Relaxed surfaces of Hf4ZrN5 (I4/m)

Miller indices refer to the conventional cell with roughly a = 7.2 Å, c = 4.6 Å. A slab's termination, or an adsorbate's site, needn't be the most stable one. Unless it was free, the lattice is the bulk crystal's, which may come from another functional.

A (310) slab (20 Hf, 25 N and 5 Zr atoms), relaxed in r2SCAN:
50
Lattice="4.5328 0 0 2.2664 11.3523 0 0 0 24.1714" pbc="T T F"
N 0 0 7.417
N 2.267 2.231 7.466
N 4.532 4.537 7.46
N 2.266 6.859 7.473
N 4.533 9.078 7.485
Hf 2.266 0.003 7.674
Hf 4.533 2.259 7.669
Zr 2.266 4.538 7.653
Hf 4.533 6.808 7.658
Hf 2.266 9.097 7.678
Zr 0 0.001 9.799
N 2.267 0.006 9.839
Hf 2.266 2.277 9.793
N 4.533 2.31 9.84
Hf 4.533 4.554 9.798
Hf 2.266 6.786 9.805
N 4.533 6.822 9.796
N 2.266 9.037 9.83
Hf 4.533 9.088 9.814
N 2.266 4.53 9.877
Hf 2.266 0.011 12.086
N 2.266 2.272 12.053
Hf 4.533 2.26 12.085
Hf 2.266 4.539 12.102
N 4.533 4.502 12.077
N 2.266 6.811 12.086
Zr 4.533 6.811 12.086
Hf 2.267 9.083 12.069
N 4.533 9.121 12.094
N 2.267 11.351 12.119
N 4.533 2.264 14.332
N 2.267 4.585 14.341
N 2.266 9.092 14.294
N 4.533 11.313 14.331
Zr 2.266 2.269 14.373
Hf 4.533 4.535 14.357
Hf 2.267 6.837 14.366
N 4.533 6.8 14.376
Hf 4.533 9.069 14.373
Hf 2.266 11.346 14.378
Hf 2.266 0.012 16.502
Hf 4.533 2.268 16.497
Hf 2.267 4.525 16.494
Hf 4.533 6.814 16.514
Zr 2.267 9.084 16.518
N 4.533 0.04 16.706
N 4.533 4.544 16.686
N 2.266 6.764 16.698
N 4.533 9.086 16.711
N 2.267 2.27 16.754

A (310) slab with Hf4N3Zr beyond the crystal's formula (40 Hf, 48 N and 10 Zr atoms), relaxed in r2SCAN:
98
Lattice="9.0657 0 0 2.2664 11.3523 0 0 0 24.1714" pbc="T T F"
N 4.533 0.007 7.443
N 9.065 0.014 7.431
N 4.521 4.53 7.438
N 9.075 4.537 7.448
N 2.268 2.221 7.484
N 6.796 2.227 7.49
N 2.266 6.857 7.495
N 4.526 9.084 7.472
N 9.073 9.087 7.467
Zr 6.798 4.489 7.62
Hf 4.445 6.811 7.641
Hf 9.153 6.815 7.641
Hf 4.528 2.285 7.669
Hf 9.071 2.272 7.67
Zr 2.266 4.528 7.654
Hf 2.267 9.111 7.686
Hf 6.797 9.157 7.654
Hf 4.522 11.34 7.675
Hf 9.075 11.333 7.677
Zr 0.001 0.001 9.818
N 2.264 0.011 9.835
N 6.801 0.012 9.835
Hf 2.264 2.287 9.808
N 4.528 2.299 9.831
Hf 6.801 2.305 9.793
N 9.069 2.309 9.834
Hf 4.578 4.574 9.775
Hf 9.021 4.568 9.781
Hf 2.266 6.787 9.81
N 4.502 6.824 9.812
Hf 6.798 6.796 9.781
N 9.095 6.819 9.811
N 2.265 9.036 9.837
N 6.8 9.042 9.845
Hf 4.577 9.07 9.802
Hf 9.02 9.064 9.798
Zr 6.798 11.322 9.801
N 2.267 4.54 9.875
N 6.799 4.536 9.879
Hf 2.259 0.008 12.089
N 4.535 0.007 12.119
N 2.27 2.272 12.05
Hf 4.525 2.274 12.089
N 6.797 2.263 12.052
Hf 9.074 2.262 12.082
Hf 2.266 4.54 12.099
N 4.527 4.503 12.076
N 9.071 4.505 12.078
Hf 6.8 4.553 12.103
N 2.266 6.811 12.086
Zr 4.538 6.807 12.086
N 6.799 6.811 12.086
Zr 9.061 6.816 12.085
Hf 2.267 9.083 12.073
N 4.527 9.118 12.093
Hf 6.799 9.069 12.068
N 9.071 9.12 12.095
Hf 9.073 11.348 12.082
N 11.329 11.351 12.121
N 4.531 2.258 14.337
N 9.068 2.259 14.336
N 2.268 4.587 14.334
N 6.799 4.581 14.326
N 2.266 9.083 14.296
N 6.799 9.087 14.293
N 4.53 11.313 14.338
N 9.071 11.324 14.34
Zr 2.266 2.27 14.353
Zr 6.801 2.301 14.37
Hf 4.578 4.559 14.373
Hf 9.021 4.553 14.37
Hf 2.266 6.836 14.361
N 4.503 6.804 14.36
Hf 6.8 6.827 14.39
N 9.097 6.798 14.36
Hf 9.021 9.049 14.396
Hf 4.577 9.055 14.391
Hf 2.269 11.335 14.363
Hf 6.798 11.318 14.378
Hf 2.261 -0.001 16.501
Hf 4.524 2.289 16.494
Hf 9.076 2.282 16.496
Hf 2.266 4.511 16.486
Hf 6.801 4.465 16.517
Hf 4.446 6.808 16.53
Hf 9.153 6.812 16.53
Zr 2.267 9.094 16.517
Hf 9.071 11.338 16.503
Zr 6.8 9.134 16.552
N 4.536 0.043 16.681
N 9.064 0.05 16.688
N 2.268 2.257 16.741
N 6.799 2.264 16.728
N 4.526 4.535 16.705
N 9.072 4.539 16.7
N 2.267 6.765 16.677
N 4.524 9.085 16.724
N 9.077 9.093 16.733

A (310) slab with Hf2N5Zr beyond the crystal's formula (38 Hf, 50 N and 10 Zr atoms), relaxed in r2SCAN:
98
Lattice="9.0657 0 0 2.2664 11.3523 0 0 0 24.1714" pbc="T T F"
N 2.259 11.291 7.437
N 6.803 11.338 7.44
N 2.259 2.234 7.485
N 6.808 2.277 7.486
N 4.53 4.555 7.493
N 4.535 9.074 7.52
N 9.074 4.356 7.578
Zr 2.182 4.563 7.631
Zr 6.889 4.563 7.634
N 2.395 6.846 7.593
Hf 4.532 6.805 7.616
N 6.67 6.868 7.593
N 9.058 9.24 7.613
Hf 6.788 0.042 7.692
Hf 9.072 2.204 7.695
Hf 4.527 2.275 7.675
Hf 2.174 9.042 7.658
Hf 6.883 9.041 7.659
Hf 4.541 11.326 7.676
N 4.533 6.812 9.715
Zr 4.53 0.016 9.803
Hf 2.269 2.261 9.795
N 4.534 2.33 9.826
Hf 6.799 2.295 9.801
N 9.067 2.314 9.843
N 2.26 4.535 9.828
N 6.808 4.545 9.834
Hf 4.536 4.57 9.803
Hf 9.064 4.615 9.802
Hf 2.165 6.793 9.763
Hf 6.9 6.789 9.763
N 2.254 9.029 9.795
N 6.808 9.042 9.793
Hf 9.067 8.998 9.828
Hf 4.527 9.054 9.821
Zr 2.266 11.332 9.812
N 4.531 11.325 9.822
N 9.064 11.341 9.838
N 9.065 6.808 9.9
N 2.266 2.282 12.048
Zr 4.533 6.815 11.991
Hf 2.267 0.017 12.069
Hf 6.798 0.021 12.103
Hf 4.534 2.25 12.069
N 6.8 2.283 12.051
Hf 9.065 2.254 12.102
N 4.534 4.498 12.082
N 9.067 4.497 12.077
Hf 2.268 4.557 12.096
Hf 6.8 4.559 12.089
N 2.266 6.811 12.086
N 6.799 6.811 12.086
Hf 2.265 9.065 12.076
N 4.531 9.126 12.094
Hf 6.798 9.064 12.083
N 9.064 9.125 12.089
N 2.267 11.341 12.124
N 6.798 11.339 12.121
Zr 9.065 6.807 12.18
N 4.535 2.282 14.333
N 9.068 2.298 14.35
Hf 4.531 4.625 14.344
N 4.533 6.815 14.271
N 2.273 9.088 14.344
N 6.791 9.078 14.338
N 4.532 11.309 14.329
N 9.065 11.292 14.345
Hf 9.063 0.009 14.376
Zr 2.267 2.291 14.359
Zr 6.802 2.255 14.368
N 2.279 4.594 14.376
N 6.791 4.581 14.378
Hf 9.072 4.569 14.35
Hf 2.368 6.829 14.408
Hf 6.698 6.833 14.408
Hf 4.534 9.008 14.369
Hf 9.063 9.052 14.368
Hf 6.8 11.327 14.37
N 9.066 6.811 14.456
Hf 2.26 0.067 16.477
Hf 4.544 2.228 16.479
Hf 9.058 2.296 16.496
Hf 2.359 4.58 16.513
Hf 6.716 4.582 16.512
Zr 2.351 9.06 16.54
Zr 6.71 9.06 16.537
Hf 9.072 11.348 16.497
N 4.541 4.383 16.558
N 2.138 6.777 16.578
N 6.929 6.755 16.578
Hf 9.066 6.817 16.555
N 4.525 9.266 16.594
N 0.008 0.036 16.686
N 2.273 2.332 16.734
N 6.795 2.285 16.732
N 9.063 4.549 16.651
N 9.069 9.067 16.678
N 6.791 11.346 16.686

A (310) slab with Hf8N10 beyond the crystal's formula (40 Hf, 50 N and 8 Zr atoms), relaxed in r2SCAN:
98
Lattice="9.0657 0 0 2.2664 11.3523 0 0 0 24.1714" pbc="T T F"
N 4.548 0.042 7.431
N 9.055 0.002 7.443
N 2.257 2.262 7.496
N 2.274 6.813 7.498
N 9.056 9.038 7.509
N 4.54 9.074 7.504
N 6.809 2.105 7.604
Zr 2.266 4.536 7.628
N 9.165 4.53 7.622
N 4.433 4.551 7.62
Hf 4.61 6.746 7.637
Hf 8.979 6.748 7.639
N 6.793 6.966 7.581
Hf 2.245 0.03 7.672
Hf 4.61 2.285 7.666
Hf 8.997 2.293 7.668
Hf 2.277 9.068 7.682
Hf 6.786 9.14 7.671
Hf 9.087 11.309 7.673
N 2.266 0.01 9.815
Zr 4.535 0.025 9.815
N 6.803 0.003 9.812
Hf 2.277 2.285 9.801
N 4.539 2.328 9.802
Hf 6.789 2.339 9.799
N 9.06 2.312 9.804
N 2.264 4.53 9.835
Hf 4.618 4.554 9.809
Hf 8.978 4.555 9.812
Hf 6.804 6.729 9.794
Hf 2.259 6.774 9.807
N 4.537 6.806 9.75
N 9.059 6.793 9.751
N 2.266 9.028 9.814
N 6.796 9.033 9.767
Hf 9.067 9.048 9.832
Hf 4.529 9.081 9.822
Zr 2.27 11.344 9.816
N 6.799 4.537 9.957
N 2.264 2.278 12.046
N 6.802 2.27 12.037
Hf 2.268 9.078 12.044
Hf 6.799 9.101 11.972
Hf 2.269 0.015 12.077
N 4.53 0.001 12.134
Hf 6.796 0.007 12.114
Hf 4.537 2.264 12.057
Hf 9.063 2.256 12.094
Hf 2.265 4.545 12.127
N 4.531 4.495 12.067
N 9.066 4.5 12.07
N 2.266 6.811 12.086
Zr 4.543 6.81 12.096
N 6.799 6.811 12.086
Zr 9.056 6.813 12.075
N 4.533 9.123 12.101
N 9.068 9.128 12.104
N 2.269 11.345 12.125
Hf 6.8 4.521 12.199
N 6.799 9.086 14.214
Hf 9.07 4.542 14.349
Hf 4.532 4.575 14.339
N 2.269 9.093 14.336
Zr 6.798 2.245 14.356
Zr 2.263 2.279 14.356
N 4.529 2.267 14.36
N 9.066 2.261 14.357
N 2.267 4.595 14.357
N 6.802 4.59 14.404
Hf 2.274 6.848 14.364
N 4.539 6.829 14.42
N 9.062 6.817 14.421
Hf 6.794 6.894 14.377
Hf 4.62 9.068 14.359
Hf 8.981 9.069 14.362
N 4.539 11.311 14.368
Hf 6.81 11.283 14.372
N 9.059 11.295 14.369
Hf 11.322 11.338 14.37
Hf 9.087 2.24 16.499
Hf 4.512 2.314 16.498
Hf 6.813 4.483 16.5
Hf 2.255 4.555 16.489
Hf 4.62 6.874 16.532
Hf 8.988 6.877 16.535
Zr 2.267 9.087 16.543
N 4.434 9.092 16.549
Hf 4.602 11.329 16.503
Hf 8.989 11.337 16.506
N 4.523 0.165 16.568
N 6.805 6.657 16.59
N 9.166 9.071 16.552
N 0.01 0.009 16.675
N 6.785 2.228 16.74
N 2.277 2.269 16.728
N 9.058 4.548 16.667
N 4.542 4.584 16.662
N 2.259 6.81 16.674

A (310) slab with Hf4NZr beyond the crystal's formula (40 Hf, 46 N and 10 Zr atoms), relaxed in r2SCAN:
96
Lattice="9.0657 0 0 2.2664 11.3523 0 0 0 24.1714" pbc="T T F"
N 2.24 2.224 7.437
N 6.832 2.225 7.447
N 4.532 4.56 7.386
N 6.798 11.328 7.398
N 0.001 0.006 7.462
N 9.079 4.526 7.485
N 2.266 6.853 7.499
N 4.52 9.094 7.492
N 9.074 9.085 7.505
Hf 4.52 2.274 7.581
Zr 6.759 4.454 7.62
Hf 4.445 6.795 7.633
Hf 9.151 6.788 7.643
Hf 6.787 9.149 7.645
Hf 2.289 0.013 7.675
Hf 6.774 0.016 7.657
Hf 9.078 2.271 7.657
Zr 2.303 4.497 7.658
Hf 2.274 9.113 7.681
Zr 0.007 0.016 9.832
Zr 4.53 0.041 9.816
Hf 2.325 2.286 9.816
Hf 6.753 2.299 9.797
N 9.068 2.305 9.807
Hf 4.557 4.548 9.791
Hf 9.035 4.55 9.798
Hf 2.278 6.769 9.814
N 4.511 6.815 9.801
Hf 6.785 6.771 9.792
N 9.088 6.823 9.799
N 2.262 9.039 9.823
Hf 4.581 9.074 9.811
N 6.801 9.073 9.829
Hf 9.017 9.063 9.815
N 4.512 11.336 9.834
N 9.092 11.332 9.781
N 2.243 4.543 9.889
N 6.821 4.537 9.876
Hf 6.773 0.02 11.993
N 6.816 2.293 12.047
Hf 2.291 0.028 12.081
Hf 9.042 2.243 12.091
N 2.246 2.274 12.06
Hf 2.286 4.522 12.101
N 4.529 4.509 12.089
Hf 6.781 4.541 12.096
N 9.072 4.494 12.08
N 2.266 6.811 12.086
Zr 4.542 6.808 12.092
N 6.799 6.811 12.086
Zr 9.056 6.814 12.079
Hf 2.247 9.1 12.07
N 4.526 9.128 12.091
Hf 6.817 9.082 12.076
N 9.069 9.114 12.082
N 2.287 11.348 12.111
N 6.783 11.329 12.125
Hf 4.56 2.251 12.178
Zr 2.26 2.254 14.34
N 9.087 2.287 14.338
N 2.271 4.583 14.348
N 6.798 4.55 14.343
N 2.289 9.08 14.282
N 6.778 9.086 14.295
Zr 6.802 2.229 14.355
N 4.507 2.291 14.391
Hf 9.018 4.548 14.361
Hf 4.582 4.56 14.356
N 4.51 6.8 14.372
N 9.087 6.808 14.37
Hf 2.255 6.854 14.358
Hf 6.814 6.852 14.379
Hf 4.564 9.072 14.374
Hf 9.042 9.074 14.38
N 4.53 11.318 14.364
Hf 6.845 11.324 14.375
Hf 11.273 11.336 14.355
Hf 2.254 0 16.515
Hf 4.558 2.254 16.514
Hf 9.043 2.257 16.497
Hf 2.259 4.509 16.49
Hf 6.812 4.473 16.527
Hf 4.447 6.834 16.528
Hf 9.154 6.827 16.538
Zr 2.23 9.126 16.513
Zr 6.839 9.169 16.552
Hf 9.079 11.348 16.59
N 0.027 0.046 16.734
N 4.5 0.046 16.724
N 2.265 2.265 16.709
N 4.524 4.538 16.666
N 9.079 4.528 16.679
N 2.267 6.769 16.672
N 4.519 9.096 16.686
N 6.801 2.295 16.773
N 9.066 9.063 16.785

A (001) slab (20 Hf, 25 N and 5 Zr atoms), relaxed in r2SCAN:
50
Lattice="7.1798 0 0 0 7.1798 0 0 0 24.0657" pbc="T T F"
N 0 0 7.347
N 2.866 1.398 7.43
N 5.781 2.866 7.43
N 1.398 4.314 7.43
N 4.314 5.781 7.43
Hf 5.037 0.712 7.621
Hf 0.712 2.143 7.621
Zr 3.59 3.59 7.596
Hf 6.468 5.037 7.621
Hf 2.143 6.468 7.621
Zr 0 0 9.741
N 4.987 0.722 9.782
Hf 2.865 1.45 9.755
N 0.722 2.193 9.782
Hf 5.73 2.865 9.755
N 3.59 3.59 9.78
Hf 1.45 4.315 9.755
N 6.457 4.987 9.782
Hf 4.315 5.73 9.755
N 2.193 6.457 9.782
N 0 0 12.033
Hf 5.027 0.729 12.033
N 2.859 1.393 12.033
Hf 0.729 2.152 12.033
N 5.787 2.859 12.033
Zr 3.59 3.59 12.033
N 1.393 4.32 12.033
Hf 6.451 5.027 12.033
N 4.32 5.787 12.033
Hf 2.152 6.451 12.033
Zr 0 0 14.325
N 4.987 0.722 14.284
Hf 2.865 1.45 14.311
N 0.722 2.193 14.284
Hf 5.73 2.865 14.311
N 3.59 3.59 14.285
Hf 1.45 4.315 14.311
N 6.457 4.987 14.284
Hf 4.315 5.73 14.311
N 2.193 6.457 14.284
Hf 5.037 0.712 16.445
Hf 0.712 2.143 16.445
Hf 6.468 5.037 16.445
Hf 2.143 6.468 16.445
Zr 3.59 3.59 16.47
N 2.866 1.398 16.636
N 5.781 2.866 16.636
N 1.398 4.314 16.636
N 4.314 5.781 16.636
N 0 0 16.719

A (100) slab (24 Hf, 30 N and 6 Zr atoms), relaxed in r2SCAN:
60
Lattice="4.5328 0 0 0 14.3596 0 0 0 25.7697" pbc="T T F"
N 2.266 14.142 7.541
Zr 0 14.199 7.646
N 0 4.892 8.209
Hf 2.266 4.911 8.315
N 0 12.165 8.273
Hf 2.266 12.174 8.441
N 2.266 10.004 8.849
N 2.266 2.925 8.884
Hf 0 2.907 8.999
Hf 0 10.099 9.102
Hf 2.266 0.805 9.521
N 0 0.684 9.67
N 0 7.979 9.698
Hf 2.266 8.014 9.688
Hf 0 5.852 10.188
N 2.266 5.781 10.298
Hf 0 12.932 10.44
N 2.266 13.006 10.404
N 0 3.585 11.064
Zr 2.266 3.6 11.084
N 0 10.761 11.139
Zr 2.266 10.769 11.15
Hf 0 1.405 11.762
N 2.266 1.405 11.84
N 2.266 8.55 11.762
Hf 0 8.617 11.892
N 0 6.43 12.385
Hf 2.266 6.421 12.453
Hf 2.266 13.619 12.55
N 0 13.655 12.528
Hf 0 4.33 13.22
N 2.266 4.295 13.242
Hf 0 11.529 13.317
N 2.266 11.519 13.385
N 0 2.185 13.93
Hf 2.266 9.333 13.878
Hf 2.266 2.185 14.008
N 0 9.4 14.007
Zr 0 7.18 14.62
N 2.266 7.189 14.631
N 2.266 0.005 14.706
Zr 0 14.35 14.686
Hf 2.266 5.017 15.33
N 0 4.943 15.365
N 0 12.168 15.472
Hf 2.266 12.098 15.582
N 2.266 2.906 16.1
Hf 0 9.936 16.082
N 2.266 9.97 16.071
Hf 0 2.785 16.249
Hf 2.266 7.85 16.668
Hf 2.266 0.683 16.771
N 0 0.665 16.886
N 0 7.945 16.921
Hf 0 5.776 17.328
N 2.266 5.785 17.496
Hf 0 13.039 17.455
N 2.266 13.058 17.561
Zr 2.266 3.75 18.124
N 0 3.808 18.229

A (100) slab (12 Hf, 15 N and 3 Zr atoms), relaxed in r2SCAN:
30
Lattice="4.5328 0 0 0 7.1798 0 0 0 25.0422" pbc="T T F"
N 2.266 4.162 7.529
Hf 0 4.209 7.632
N 0 2.213 8.196
Hf 2.266 2.169 8.358
N 2.266 0.056 8.935
Zr 0 0.095 8.96
Hf 2.266 5.167 9.516
N 0 4.989 9.616
N 2.266 2.885 10.344
Hf 0 2.857 10.405
N 0 0.72 11.141
Hf 2.266 0.727 11.138
Hf 0 5.726 11.726
N 2.266 5.768 11.74
N 0 3.59 12.521
Zr 2.266 3.59 12.521
N 2.266 1.412 13.302
Hf 0 1.454 13.316
N 0 6.46 13.901
Hf 2.266 6.453 13.905
Hf 0 4.323 14.637
N 2.266 4.295 14.698
N 0 2.191 15.426
Hf 2.266 2.012 15.526
Zr 0 7.085 16.082
N 2.266 7.124 16.107
Hf 2.266 5.011 16.684
N 0 4.967 16.846
Hf 0 2.971 17.41
N 2.266 3.018 17.513

A (001) slab with N added as an adsorbate (16 Hf, 21 N and 4 Zr atoms), relaxed in RPBE with the first 20 atoms held:
41
Lattice="7.2518 0 0 0 7.2518 0 0 0 21.8667" pbc="T T F"
N 5.045 0.731 6.209
N 0.731 2.207 6.209
N 3.626 3.626 6.157
N 6.521 5.045 6.209
N 2.207 6.521 6.209
Zr 0 0 6.344
Hf 2.9 1.453 6.371
Hf 5.799 2.9 6.371
Hf 1.453 4.351 6.371
Hf 4.351 5.799 6.371
N 0 0 8.482
N 2.897 1.407 8.493
N 5.845 2.897 8.493
N 1.407 4.355 8.493
N 4.355 5.845 8.493
Hf 5.086 0.742 8.584
Hf 0.742 2.166 8.584
Zr 3.626 3.626 8.585
Hf 6.51 5.086 8.584
Hf 2.166 6.51 8.584
Hf 2.896 1.46 10.82
Hf 5.748 2.921 10.783
Hf 1.526 4.359 10.791
Hf 4.295 5.789 10.79
Zr 0.042 7.23 10.775
N 5.054 0.737 10.893
N 0.725 2.204 10.889
N 6.52 5.046 10.862
N 2.201 6.535 10.934
N 3.635 3.612 10.962
N 1.29 4.27 12.943
N 4.504 5.916 12.94
Hf 5.075 0.759 13.005
Hf 0.725 2.145 12.997
Hf 6.529 5.08 12.972
N 2.896 1.416 13.172
N 5.831 2.911 13.154
N 0.004 7.241 13.202
Hf 2.232 6.403 13.385
Zr 3.544 3.797 13.471
N 2.894 5.109 14.8

A (001) slab with N added as an adsorbate (16 Hf, 21 N and 4 Zr atoms), relaxed in RPBE with the first 20 atoms held:
41
Lattice="7.2518 0 0 0 7.2518 0 0 0 21.8667" pbc="T T F"
N 5.045 0.731 6.209
N 0.731 2.207 6.209
N 3.626 3.626 6.157
N 6.521 5.045 6.209
N 2.207 6.521 6.209
Zr 0 0 6.344
Hf 2.9 1.453 6.371
Hf 5.799 2.9 6.371
Hf 1.453 4.351 6.371
Hf 4.351 5.799 6.371
N 0 0 8.482
N 2.897 1.407 8.493
N 5.845 2.897 8.493
N 1.407 4.355 8.493
N 4.355 5.845 8.493
Hf 5.086 0.742 8.584
Hf 0.742 2.166 8.584
Zr 3.626 3.626 8.585
Hf 6.51 5.086 8.584
Hf 2.166 6.51 8.584
Zr 0 0 10.804
Hf 2.894 1.394 10.791
Hf 5.766 2.849 10.789
Hf 1.486 4.403 10.789
Hf 4.358 5.858 10.791
N 5.051 0.737 10.932
N 0.721 2.223 10.893
N 3.626 3.626 10.885
N 6.531 5.029 10.893
N 2.201 6.514 10.931
N 2.798 1.574 12.941
N 4.454 5.678 12.941
Hf 0.688 2.162 13.006
Zr 3.626 3.626 13.01
Hf 6.563 5.089 13.007
N 0 0 13.231
N 5.812 2.897 13.158
N 1.44 4.354 13.158
Hf 4.932 0.646 13.423
Hf 2.32 6.606 13.423
N 3.626 0 14.801

A (001) slab (16 Hf, 20 N and 4 Zr atoms), relaxed in RPBE with the first 20 atoms held:
40
Lattice="7.2518 0 0 0 7.2518 0 0 0 21.8667" pbc="T T F"
N 5.045 0.731 6.209
N 0.731 2.207 6.209
N 3.626 3.626 6.157
N 6.521 5.045 6.209
N 2.207 6.521 6.209
Zr 0 0 6.344
Hf 2.9 1.453 6.371
Hf 5.799 2.9 6.371
Hf 1.453 4.351 6.371
Hf 4.351 5.799 6.371
N 0 0 8.482
N 2.897 1.407 8.493
N 5.845 2.897 8.493
N 1.407 4.355 8.493
N 4.355 5.845 8.493
Hf 5.086 0.742 8.584
Hf 0.742 2.166 8.584
Zr 3.626 3.626 8.585
Hf 6.51 5.086 8.584
Hf 2.166 6.51 8.584
Zr 0 0 10.787
Hf 2.887 1.462 10.792
Hf 5.79 2.887 10.792
Hf 1.462 4.365 10.792
Hf 4.365 5.79 10.792
N 5.035 0.727 10.87
N 0.727 2.217 10.869
N 3.626 3.626 10.878
N 6.525 5.035 10.869
N 2.217 6.525 10.869
Hf 5.079 0.727 12.999
Hf 0.727 2.173 12.999
Zr 3.626 3.626 13.024
Hf 6.525 5.079 12.999
Hf 2.173 6.525 12.999
N 0 0 13.21
N 2.895 1.418 13.157
N 5.835 2.895 13.157
N 1.418 4.357 13.157
N 4.358 5.835 13.157

A (310) slab with N added as an adsorbate (32 Hf, 41 N and 8 Zr atoms), relaxed in RPBE with the first 40 atoms held:
81
Lattice="9.1556 0 0 2.2889 11.4662 0 0 0 21.9603" pbc="T T F"
N 0 0.001 6.2
N 4.578 0.001 6.2
N 4.578 4.586 6.234
N 9.156 4.586 6.234
N 2.289 6.92 6.249
N 6.867 6.92 6.249
N 2.289 2.259 6.256
N 6.867 2.259 6.256
N 4.578 9.175 6.275
N 9.156 9.175 6.275
Hf 2.289 0.01 6.418
Hf 6.867 0.01 6.418
Hf 4.578 2.288 6.409
Hf 9.156 2.288 6.409
Zr 2.289 4.589 6.403
Zr 6.867 4.589 6.403
Hf 4.578 6.867 6.385
Hf 9.156 6.867 6.385
Hf 2.289 9.185 6.425
Hf 6.867 9.185 6.425
N 4.578 2.342 8.546
N 9.156 2.342 8.546
N 4.578 6.896 8.478
N 9.156 6.896 8.478
N 2.289 9.135 8.535
N 6.867 9.135 8.535
N 4.578 11.462 8.537
N 9.156 11.462 8.537
Zr 4.578 0.007 8.616
Zr 9.156 0.007 8.616
Hf 2.289 2.29 8.626
Hf 6.867 2.29 8.626
N 2.289 4.566 8.588
Hf 4.578 4.603 8.601
N 6.867 4.566 8.588
Hf 9.156 4.603 8.601
Hf 2.289 6.859 8.633
Hf 6.867 6.859 8.633
Hf 4.578 9.175 8.655
Hf 9.156 9.175 8.655
Hf 2.256 0.043 10.833
Hf 6.926 0.031 10.843
Hf 9.191 2.241 10.842
Hf 4.523 2.271 10.846
Hf 2.275 4.55 10.832
Hf 6.85 4.585 10.819
Zr 4.565 6.856 10.833
Zr 9.164 6.895 10.827
Hf 2.302 9.23 10.822
Hf 6.879 9.183 10.797
N 6.85 2.31 10.888
N 4.561 4.527 10.923
N 9.146 4.544 10.896
N 2.285 6.888 10.929
N 6.864 6.887 10.905
N 4.59 9.203 10.906
N 9.167 9.224 10.929
N 2.279 2.302 10.961
N 2.301 11.464 11.038
N 6.89 11.46 10.963
Zr 6.842 2.318 13.045
N 9.034 2.432 12.991
Hf 9.125 4.629 13.016
Hf 2.287 6.881 13.038
Hf 6.865 6.876 13.022
Hf 4.603 9.133 13.01
Hf 9.176 9.173 13.043
N 4.703 11.325 12.993
Hf 4.554 4.589 13.055
Hf 6.886 11.462 13.056
N 4.539 2.262 13.229
N 2.255 4.619 13.198
N 6.842 4.623 13.189
N 2.321 9.178 13.207
N 6.891 9.17 13.179
N 9.176 11.462 13.223
N 4.567 6.856 13.262
N 9.167 6.908 13.256
Hf 0.087 0.091 13.434
Zr 2.152 2.165 13.521
N 1.112 1.12 14.854

A (310) slab with N added as an adsorbate (32 Hf, 41 N and 8 Zr atoms), relaxed in RPBE with the first 40 atoms held:
81
Lattice="9.1556 0 0 2.2889 11.4662 0 0 0 21.9603" pbc="T T F"
N 0 0.001 6.2
N 4.578 0.001 6.2
N 4.578 4.586 6.234
N 9.156 4.586 6.234
N 2.289 6.92 6.249
N 6.867 6.92 6.249
N 2.289 2.259 6.256
N 6.867 2.259 6.256
N 4.578 9.175 6.275
N 9.156 9.175 6.275
Hf 2.289 0.01 6.418
Hf 6.867 0.01 6.418
Hf 4.578 2.288 6.409
Hf 9.156 2.288 6.409
Zr 2.289 4.589 6.403
Zr 6.867 4.589 6.403
Hf 4.578 6.867 6.385
Hf 9.156 6.867 6.385
Hf 2.289 9.185 6.425
Hf 6.867 9.185 6.425
N 4.578 2.342 8.546
N 9.156 2.342 8.546
N 4.578 6.896 8.478
N 9.156 6.896 8.478
N 2.289 9.135 8.535
N 6.867 9.135 8.535
N 4.578 11.462 8.537
N 9.156 11.462 8.537
Zr 4.578 0.007 8.616
Zr 9.156 0.007 8.616
Hf 2.289 2.29 8.626
Hf 6.867 2.29 8.626
N 2.289 4.566 8.588
Hf 4.578 4.603 8.601
N 6.867 4.566 8.588
Hf 9.156 4.603 8.601
Hf 2.289 6.859 8.633
Hf 6.867 6.859 8.633
Hf 4.578 9.175 8.655
Hf 9.156 9.175 8.655
Hf 6.802 0.004 10.846
Hf 9.139 2.276 10.835
Hf 2.301 4.617 10.82
Hf 6.851 4.576 10.82
Zr 4.592 6.915 10.841
Zr 9.169 6.878 10.825
Hf 2.351 9.191 10.823
Hf 6.83 9.22 10.825
Hf 4.612 11.446 10.832
Hf 4.562 2.232 10.865
N 2.274 2.313 10.88
N 6.852 2.3 10.884
N 4.575 4.537 10.925
N 9.152 4.538 10.9
N 2.307 6.907 10.934
N 6.879 6.88 10.907
N 9.179 9.203 10.919
N 4.59 9.209 10.995
N 6.852 11.461 11.035
N 11.418 11.464 10.962
N 2.152 0.118 12.985
Zr 2.255 2.334 13.041
Hf 4.58 4.59 13.046
Hf 9.153 4.596 13.03
Hf 6.892 6.854 13.022
N 6.994 9.04 12.98
Hf 9.171 9.154 13.024
Hf 9.133 0.032 13.056
Zr 6.845 2.294 13.064
Hf 2.314 6.888 13.052
N 4.542 2.296 13.243
N 9.129 2.298 13.213
N 2.301 4.647 13.201
N 6.86 4.601 13.196
N 9.183 6.88 13.244
N 2.313 9.202 13.206
N 9.128 11.402 13.216
N 4.609 6.893 13.266
Hf 4.694 9.277 13.444
Hf 6.754 11.374 13.458
N 5.721 10.32 14.824
